Relaxed structures from a DFT study of SiIN(C(CH3)(NCH(CH3)2))(CH(CH3)2) adsorbed on Co/Si-terminated CoSi(100)

They can include metastable forms and reference structures, such as a clean host or a free molecule. Learned potentials proposed many of the starting structures, and made any amorphous part.

A slab (C8Co64H17IN2Si65), relaxed in rev-vdW-DF2 with the first 64 atoms held:
157
Lattice="12.4992 0 0 0 12.4992 0 0 0 25" pbc="T T F"
Co 0 2.219 6
Co 6.25 2.219 6
Co 3.125 5.344 6
Co 9.374 5.344 6
Co 0 8.469 6
Co 6.25 8.469 6
Co 3.125 11.594 6
Co 9.374 11.594 6
Si 0.983 0 6.055
Si 7.232 0 6.055
Si 4.107 3.125 6.055
Si 10.357 3.125 6.055
Si 0.983 6.25 6.055
Si 7.232 6.25 6.055
Si 4.107 9.374 6.055
Si 10.357 9.374 6.055
Si 4.687 0.58 6.874
Si 10.937 0.58 6.874
Co 2.468 1.562 6.929
Co 8.718 1.562 6.929
Si 1.562 3.704 6.874
Si 7.812 3.704 6.874
Co 5.593 4.687 6.929
Co 11.842 4.687 6.929
Si 4.687 6.829 6.874
Si 10.937 6.829 6.874
Co 2.468 7.812 6.929
Co 8.718 7.812 6.929
Si 1.562 9.954 6.874
Si 7.812 9.954 6.874
Co 5.593 10.937 6.929
Co 11.842 10.937 6.929
Co 4.687 2.468 8.21
Co 10.937 2.468 8.21
Co 1.562 5.593 8.21
Co 7.812 5.593 8.21
Co 4.687 8.718 8.21
Co 10.937 8.718 8.21
Co 1.562 11.842 8.21
Co 7.812 11.842 8.21
Si 0.58 1.562 8.264
Si 6.829 1.562 8.264
Si 3.704 4.687 8.264
Si 9.954 4.687 8.264
Si 0.58 7.812 8.264
Si 6.829 7.812 8.264
Si 3.704 10.937 8.264
Si 9.954 10.937 8.264
Co 5.344 0 9.139
Co 11.594 0 9.139
Si 3.125 0.983 9.084
Si 9.374 0.983 9.084
Co 2.219 3.125 9.139
Co 8.469 3.125 9.139
Si 0 4.107 9.084
Si 6.25 4.107 9.084
Co 5.344 6.25 9.139
Co 11.594 6.25 9.139
Si 3.125 7.232 9.084
Si 9.374 7.232 9.084
Co 2.219 9.374 9.139
Co 8.469 9.374 9.139
Si 0 10.357 9.084
Si 6.25 10.357 9.084
Co 0.011 2.207 10.424
Co 6.264 2.227 10.421
Co 3.142 5.341 10.43
Co 9.384 5.345 10.445
Co 0.01 8.466 10.423
Co 6.259 8.454 10.434
Co 3.129 11.586 10.424
Co 9.38 11.602 10.425
Si 7.232 0.01 10.495
Si 4.108 3.125 10.486
Si 10.363 3.116 10.486
Si 0.988 6.253 10.488
Si 7.243 6.261 10.494
Si 4.107 9.366 10.491
Si 10.351 9.365 10.502
Si 0.978 12.495 10.495
Si 4.687 0.561 11.296
Si 10.932 0.567 11.313
Co 2.481 1.533 11.312
Co 8.718 1.568 11.34
Si 1.574 3.69 11.298
Si 7.839 3.723 11.286
Co 5.622 4.686 11.311
Co 11.888 4.652 11.285
Si 4.706 6.814 11.334
Si 10.942 6.82 11.306
Co 2.487 7.785 11.311
Co 8.739 7.775 11.349
Si 1.565 9.941 11.305
Si 7.809 9.954 11.28
Co 5.601 10.911 11.297
Co 11.852 10.905 11.309
Co 4.709 2.462 12.597
Co 10.972 2.48 12.612
Co 1.621 5.619 12.607
Co 4.724 8.732 12.618
Co 10.971 8.716 12.619
Co 1.597 11.857 12.615
Co 7.855 11.876 12.617
Co 7.916 5.635 12.71
Si 0.602 1.54 12.84
Si 3.714 4.665 12.818
Si 10.058 4.663 12.776
Si 0.607 7.805 12.848
Si 6.84 7.789 12.827
Si 3.728 10.917 12.844
Si 9.981 10.932 12.826
Si 6.87 1.514 12.868
Co 8.447 9.35 13.347
Co 2.206 3.068 13.408
Si 6.274 3.956 13.354
Co 11.62 6.191 13.381
Co 2.213 9.324 13.415
Si 6.334 10.323 13.44
Co 5.328 12.437 13.403
Co 11.574 12.447 13.418
Si 3.206 0.929 13.478
Si 9.451 0.972 13.53
Co 8.454 3.117 13.462
Si 0.104 4.068 13.458
Co 5.359 6.108 13.514
Si 3.217 7.197 13.472
Si 0.085 10.313 13.47
Si 9.509 7.22 13.703
Si 8.262 4.839 14.808
H 9.037 9.439 15.066
N 9.343 7.474 15.644
H 10.285 3.383 15.773
C 9.166 8.896 16.046
N 9.497 5.237 16.081
I 6.04 5.745 16.07
H 11.321 9.216 16.123
H 12.151 5.047 16.323
H 7.018 8.723 16.321
C 9.618 6.509 16.517
H 10.337 10.653 16.47
C 10.231 4.063 16.643
C 10.412 9.566 16.634
C 7.884 9.167 16.829
H 7.73 10.255 16.885
H 12.246 3.428 17.039
C 11.674 4.368 17.048
H 8.432 3.061 17.345
C 9.431 3.328 17.72
H 10.517 9.398 17.714
C 10.036 6.789 17.933
H 7.918 8.778 17.857
H 9.952 2.397 17.987
H 11.089 7.106 17.973
H 11.764 4.799 18.054
H 9.43 7.595 18.358
H 9.309 3.924 18.637
H 9.91 5.902 18.558

A slab (C8Co64H17IN2Si65), relaxed in rev-vdW-DF2 with the first 64 atoms held:
157
Lattice="12.4992 0 0 0 12.4992 0 0 0 25" pbc="T T F"
Co 0 2.219 6
Co 6.25 2.219 6
Co 3.125 5.344 6
Co 9.374 5.344 6
Co 0 8.469 6
Co 6.25 8.469 6
Co 3.125 11.594 6
Co 9.374 11.594 6
Si 0.983 0 6.055
Si 7.232 0 6.055
Si 4.107 3.125 6.055
Si 10.357 3.125 6.055
Si 0.983 6.25 6.055
Si 7.232 6.25 6.055
Si 4.107 9.374 6.055
Si 10.357 9.374 6.055
Si 4.687 0.58 6.874
Si 10.937 0.58 6.874
Co 2.468 1.562 6.929
Co 8.718 1.562 6.929
Si 1.562 3.704 6.874
Si 7.812 3.704 6.874
Co 5.593 4.687 6.929
Co 11.842 4.687 6.929
Si 4.687 6.829 6.874
Si 10.937 6.829 6.874
Co 2.468 7.812 6.929
Co 8.718 7.812 6.929
Si 1.562 9.954 6.874
Si 7.812 9.954 6.874
Co 5.593 10.937 6.929
Co 11.842 10.937 6.929
Co 4.687 2.468 8.21
Co 10.937 2.468 8.21
Co 1.562 5.593 8.21
Co 7.812 5.593 8.21
Co 4.687 8.718 8.21
Co 10.937 8.718 8.21
Co 1.562 11.842 8.21
Co 7.812 11.842 8.21
Si 0.58 1.562 8.264
Si 6.829 1.562 8.264
Si 3.704 4.687 8.264
Si 9.954 4.687 8.264
Si 0.58 7.812 8.264
Si 6.829 7.812 8.264
Si 3.704 10.937 8.264
Si 9.954 10.937 8.264
Co 5.344 0 9.139
Co 11.594 0 9.139
Si 3.125 0.983 9.084
Si 9.374 0.983 9.084
Co 2.219 3.125 9.139
Co 8.469 3.125 9.139
Si 0 4.107 9.084
Si 6.25 4.107 9.084
Co 5.344 6.25 9.139
Co 11.594 6.25 9.139
Si 3.125 7.232 9.084
Si 9.374 7.232 9.084
Co 2.219 9.374 9.139
Co 8.469 9.374 9.139
Si 0 10.357 9.084
Si 6.25 10.357 9.084
Co 0.018 2.219 10.418
Co 6.266 2.221 10.427
Co 3.131 5.341 10.425
Co 9.384 5.341 10.427
Co 0.011 8.474 10.428
Co 6.258 8.464 10.427
Co 3.143 11.589 10.421
Co 9.387 11.594 10.425
Si 0.994 -0.001 10.488
Si 7.233 0 10.489
Si 4.108 3.124 10.493
Si 10.364 3.138 10.467
Si 0.976 6.244 10.503
Si 7.23 6.256 10.485
Si 4.105 9.373 10.496
Si 10.36 9.377 10.501
Si 10.957 0.542 11.293
Si 4.7 0.57 11.299
Co 2.505 1.533 11.302
Co 8.709 1.575 11.326
Si 1.565 3.69 11.307
Si 7.833 3.693 11.329
Co 5.605 4.669 11.296
Si 4.684 6.822 11.303
Si 10.949 6.834 11.299
Co 2.477 7.781 11.316
Co 8.729 7.793 11.31
Si 1.573 9.941 11.309
Si 7.814 9.942 11.302
Co 5.611 10.91 11.309
Co 11.858 10.928 11.347
Co 11.862 4.653 11.361
Co 10.964 2.406 12.541
Co 4.757 2.498 12.619
Co 1.604 5.606 12.619
Co 7.827 5.601 12.605
Co 4.728 8.74 12.614
Co 10.981 8.743 12.627
Co 7.855 11.848 12.607
Co 1.627 11.863 12.601
Si 9.927 4.714 12.74
Si 0.621 1.544 12.813
Si 6.885 1.563 12.823
Si 3.728 4.683 12.843
Si 0.605 7.79 12.878
Si 6.854 7.8 12.854
Si 3.747 10.927 12.855
Si 9.999 10.894 12.859
Si 9.436 0.85 13.399
Co 2.236 3.061 13.396
Si 6.305 4.096 13.437
Co 5.329 6.214 13.415
Co 11.545 6.213 13.404
Co 2.219 9.327 13.41
Co 8.451 9.328 13.417
Co 5.351 12.465 13.398
Si 3.234 0.946 13.474
Si 3.214 7.193 13.48
Si 9.446 7.213 13.463
Si 0.114 10.329 13.501
Si 6.334 10.324 13.477
Co 11.59 12.434 13.509
Si 0.154 4.083 13.606
Co 8.607 2.969 13.696
Si 10.768 3.207 14.716
H 6.546 1.812 15.209
N 8.159 2.995 15.683
H 11.367 5.709 15.729
I 11.594 0.898 15.966
C 7.014 2.158 16.144
N 10.106 4.141 16.093
H 8.175 0.324 16.203
H 5.733 3.906 16.43
H 9.107 6.603 16.441
C 8.908 3.659 16.544
C 10.849 5.307 16.632
H 4.956 2.342 16.74
C 7.471 0.876 16.843
C 5.891 2.91 16.873
H 6.597 0.23 17.017
C 9.956 6.444 17.125
H 10.547 7.372 17.141
H 0.113 4.156 17.169
C 11.946 4.908 17.617
H 7.962 1.053 17.811
H 0.052 5.789 17.878
H 6.058 3.028 17.951
C 8.553 3.852 17.996
H 7.803 4.647 18.116
H 9.566 6.282 18.138
H 8.134 2.934 18.419
H 11.534 4.488 18.548
H 9.441 4.116 18.576

A slab (C8Co64H17IN2Si65), relaxed in rev-vdW-DF2 with the first 64 atoms held:
157
Lattice="12.4992 0 0 0 12.4992 0 0 0 25" pbc="T T F"
Co 0 2.219 6
Co 6.25 2.219 6
Co 3.125 5.344 6
Co 9.374 5.344 6
Co 0 8.469 6
Co 6.25 8.469 6
Co 3.125 11.594 6
Co 9.374 11.594 6
Si 0.983 0 6.055
Si 7.232 0 6.055
Si 4.107 3.125 6.055
Si 10.357 3.125 6.055
Si 0.983 6.25 6.055
Si 7.232 6.25 6.055
Si 4.107 9.374 6.055
Si 10.357 9.374 6.055
Si 4.687 0.58 6.874
Si 10.937 0.58 6.874
Co 2.468 1.562 6.929
Co 8.718 1.562 6.929
Si 1.562 3.704 6.874
Si 7.812 3.704 6.874
Co 5.593 4.687 6.929
Co 11.842 4.687 6.929
Si 4.687 6.829 6.874
Si 10.937 6.829 6.874
Co 2.468 7.812 6.929
Co 8.718 7.812 6.929
Si 1.562 9.954 6.874
Si 7.812 9.954 6.874
Co 5.593 10.937 6.929
Co 11.842 10.937 6.929
Co 4.687 2.468 8.21
Co 10.937 2.468 8.21
Co 1.562 5.593 8.21
Co 7.812 5.593 8.21
Co 4.687 8.718 8.21
Co 10.937 8.718 8.21
Co 1.562 11.842 8.21
Co 7.812 11.842 8.21
Si 0.58 1.562 8.264
Si 6.829 1.562 8.264
Si 3.704 4.687 8.264
Si 9.954 4.687 8.264
Si 0.58 7.812 8.264
Si 6.829 7.812 8.264
Si 3.704 10.937 8.264
Si 9.954 10.937 8.264
Co 5.344 0 9.139
Co 11.594 0 9.139
Si 3.125 0.983 9.084
Si 9.374 0.983 9.084
Co 2.219 3.125 9.139
Co 8.469 3.125 9.139
Si 0 4.107 9.084
Si 6.25 4.107 9.084
Co 5.344 6.25 9.139
Co 11.594 6.25 9.139
Si 3.125 7.232 9.084
Si 9.374 7.232 9.084
Co 2.219 9.374 9.139
Co 8.469 9.374 9.139
Si 0 10.357 9.084
Si 6.25 10.357 9.084
Co 0.013 2.22 10.425
Co 6.267 2.214 10.421
Co 3.143 5.344 10.418
Co 9.391 5.346 10.427
Co 0.009 8.466 10.427
Co 6.256 8.466 10.425
Co 3.136 11.599 10.428
Co 9.383 11.589 10.427
Si 0.986 0.003 10.501
Si 4.118 3.124 10.488
Si 10.358 3.125 10.489
Si 7.232 6.249 10.492
Si 0.99 6.262 10.467
Si 4.101 9.368 10.503
Si 10.354 9.381 10.485
Si 7.229 12.497 10.496
Si 4.698 0.567 11.309
Si 10.939 0.567 11.302
Co 8.736 1.536 11.309
Co 2.483 1.554 11.347
Si 1.583 3.667 11.293
Si 7.824 3.694 11.299
Co 5.629 4.658 11.302
Co 11.834 4.699 11.325
Si 4.689 6.815 11.307
Si 10.957 6.817 11.329
Co 8.73 7.793 11.297
Si 7.809 9.947 11.303
Si 1.574 9.958 11.299
Co 5.601 10.905 11.316
Co 11.853 10.918 11.31
Co 2.488 7.777 11.361
Co 1.59 5.531 12.542
Co 4.752 2.488 12.601
Co 10.979 2.473 12.606
Co 7.882 5.622 12.619
Co 4.728 8.731 12.619
Co 10.951 8.726 12.606
Co 1.607 11.867 12.627
Co 7.853 11.865 12.614
Si 0.552 7.838 12.74
Si 3.745 4.669 12.813
Si 10.009 4.687 12.821
Si 6.852 7.807 12.843
Si 0.625 1.52 12.859
Si 6.871 1.552 12.855
Si 3.729 10.915 12.878
Si 9.979 10.925 12.854
Co 8.476 3.09 13.397
Si 0.062 3.973 13.398
Co 5.36 6.185 13.396
Si 9.43 7.221 13.437
Co 2.17 9.338 13.404
Co 8.454 9.338 13.415
Co 5.344 12.451 13.41
Co 11.576 12.452 13.417
Si 9.458 0.949 13.477
Si 3.239 0.954 13.501
Co 2.215 3.059 13.508
Si 6.359 4.07 13.474
Si 0.071 10.337 13.463
Si 6.339 10.317 13.48
Si 3.278 7.208 13.606
Co 11.73 6.091 13.695
Si 1.394 6.329 14.717
H 9.671 4.923 15.203
N 11.281 6.108 15.681
H 1.979 8.833 15.734
I 2.219 4.02 15.967
C 10.138 5.267 16.14
N 0.725 7.259 16.094
H 11.304 3.436 16.194
H 8.852 7.011 16.43
H 12.214 9.714 16.444
C 12.028 6.772 16.544
C 1.462 8.427 16.635
H 8.079 5.445 16.733
C 10.596 3.984 16.835
C 9.012 6.014 16.869
H 9.723 3.334 17.003
C 0.562 9.559 17.13
H 1.148 10.49 17.148
H 3.231 7.284 17.172
C 2.561 8.032 17.621
H 11.084 4.157 17.805
H 9.178 6.129 17.948
H 3.161 8.915 17.884
C 11.673 6.959 17.997
H 10.922 7.754 18.12
H 0.173 9.392 18.142
H 11.254 6.04 18.416
H 0.061 7.222 18.578
H 2.15 7.608 18.55

A slab (C8Co64H17IN2Si65), relaxed in rev-vdW-DF2 with the first 64 atoms held:
157
Lattice="12.4992 0 0 0 12.4992 0 0 0 25" pbc="T T F"
Co 0 2.219 6
Co 6.25 2.219 6
Co 3.125 5.344 6
Co 9.374 5.344 6
Co 0 8.469 6
Co 6.25 8.469 6
Co 3.125 11.594 6
Co 9.374 11.594 6
Si 0.983 0 6.055
Si 7.232 0 6.055
Si 4.107 3.125 6.055
Si 10.357 3.125 6.055
Si 0.983 6.25 6.055
Si 7.232 6.25 6.055
Si 4.107 9.374 6.055
Si 10.357 9.374 6.055
Si 4.687 0.58 6.874
Si 10.937 0.58 6.874
Co 2.468 1.562 6.929
Co 8.718 1.562 6.929
Si 1.562 3.704 6.874
Si 7.812 3.704 6.874
Co 5.593 4.687 6.929
Co 11.842 4.687 6.929
Si 4.687 6.829 6.874
Si 10.937 6.829 6.874
Co 2.468 7.812 6.929
Co 8.718 7.812 6.929
Si 1.562 9.954 6.874
Si 7.812 9.954 6.874
Co 5.593 10.937 6.929
Co 11.842 10.937 6.929
Co 4.687 2.468 8.21
Co 10.937 2.468 8.21
Co 1.562 5.593 8.21
Co 7.812 5.593 8.21
Co 4.687 8.718 8.21
Co 10.937 8.718 8.21
Co 1.562 11.842 8.21
Co 7.812 11.842 8.21
Si 0.58 1.562 8.264
Si 6.829 1.562 8.264
Si 3.704 4.687 8.264
Si 9.954 4.687 8.264
Si 0.58 7.812 8.264
Si 6.829 7.812 8.264
Si 3.704 10.937 8.264
Si 9.954 10.937 8.264
Co 5.344 0 9.139
Co 11.594 0 9.139
Si 3.125 0.983 9.084
Si 9.374 0.983 9.084
Co 2.219 3.125 9.139
Co 8.469 3.125 9.139
Si 0 4.107 9.084
Si 6.25 4.107 9.084
Co 5.344 6.25 9.139
Co 11.594 6.25 9.139
Si 3.125 7.232 9.084
Si 9.374 7.232 9.084
Co 2.219 9.374 9.139
Co 8.469 9.374 9.139
Si 0 10.357 9.084
Si 6.25 10.357 9.084
Co 0.017 2.219 10.418
Co 6.266 2.221 10.427
Co 3.131 5.341 10.425
Co 9.384 5.341 10.427
Co 0.011 8.474 10.428
Co 6.258 8.464 10.427
Co 3.143 11.588 10.421
Co 9.387 11.594 10.425
Si 0.993 -0.001 10.488
Si 7.233 0 10.489
Si 4.107 3.125 10.492
Si 10.364 3.137 10.468
Si 0.976 6.243 10.503
Si 7.23 6.256 10.485
Si 4.105 9.373 10.496
Si 10.36 9.377 10.5
Si 10.957 0.544 11.294
Si 4.699 0.569 11.298
Co 2.503 1.533 11.302
Co 8.709 1.576 11.326
Si 1.564 3.69 11.307
Si 7.833 3.694 11.328
Co 5.606 4.668 11.296
Si 4.685 6.822 11.303
Si 10.949 6.833 11.299
Co 2.477 7.781 11.315
Co 8.729 7.793 11.31
Si 1.573 9.941 11.308
Si 7.814 9.942 11.302
Co 5.611 10.91 11.309
Co 11.858 10.928 11.345
Co 11.861 4.652 11.361
Co 10.961 2.408 12.547
Co 4.756 2.498 12.617
Co 1.604 5.606 12.619
Co 7.827 5.602 12.605
Co 4.729 8.74 12.614
Co 10.981 8.743 12.627
Co 7.855 11.849 12.607
Co 1.627 11.863 12.6
Si 9.925 4.715 12.743
Si 0.619 1.545 12.815
Si 6.882 1.563 12.815
Si 3.728 4.682 12.843
Si 0.605 7.79 12.875
Si 6.854 7.8 12.854
Si 3.746 10.927 12.855
Si 9.998 10.894 12.856
Si 9.435 0.85 13.401
Co 2.235 3.061 13.396
Si 6.308 4.093 13.436
Co 5.33 6.212 13.415
Co 11.545 6.213 13.402
Co 2.219 9.326 13.409
Co 8.451 9.327 13.417
Co 5.35 12.465 13.397
Si 3.233 0.946 13.474
Si 3.214 7.192 13.48
Si 9.448 7.212 13.463
Si 0.114 10.328 13.5
Si 6.334 10.325 13.478
Co 11.59 12.432 13.506
Si 0.154 4.087 13.609
Co 8.598 2.971 13.704
Si 10.765 3.224 14.719
H 6.63 1.655 15.187
N 8.157 2.932 15.698
H 11.473 5.574 15.901
I 11.602 0.879 15.962
C 7.017 2.069 16.132
N 10.092 4.093 16.125
H 5.697 3.811 16.249
H 9.167 6.57 16.342
H 8.26 0.31 16.417
H 4.907 2.248 16.537
C 8.921 3.543 16.581
C 5.823 2.829 16.73
C 10.835 5.223 16.739
C 7.448 0.842 16.936
H 6.593 0.153 17.016
C 9.946 6.415 17.104
H 10.566 7.323 17.139
H 12.443 3.984 17.522
H 5.889 2.984 17.817
C 11.784 4.798 17.86
H 7.786 1.081 17.954
C 8.679 3.551 18.065
H 9.46 6.316 18.084
H 12.416 5.651 18.151
H 7.656 3.292 18.332
H 9.362 2.822 18.531
H 8.909 4.53 18.493
H 11.243 4.457 18.755
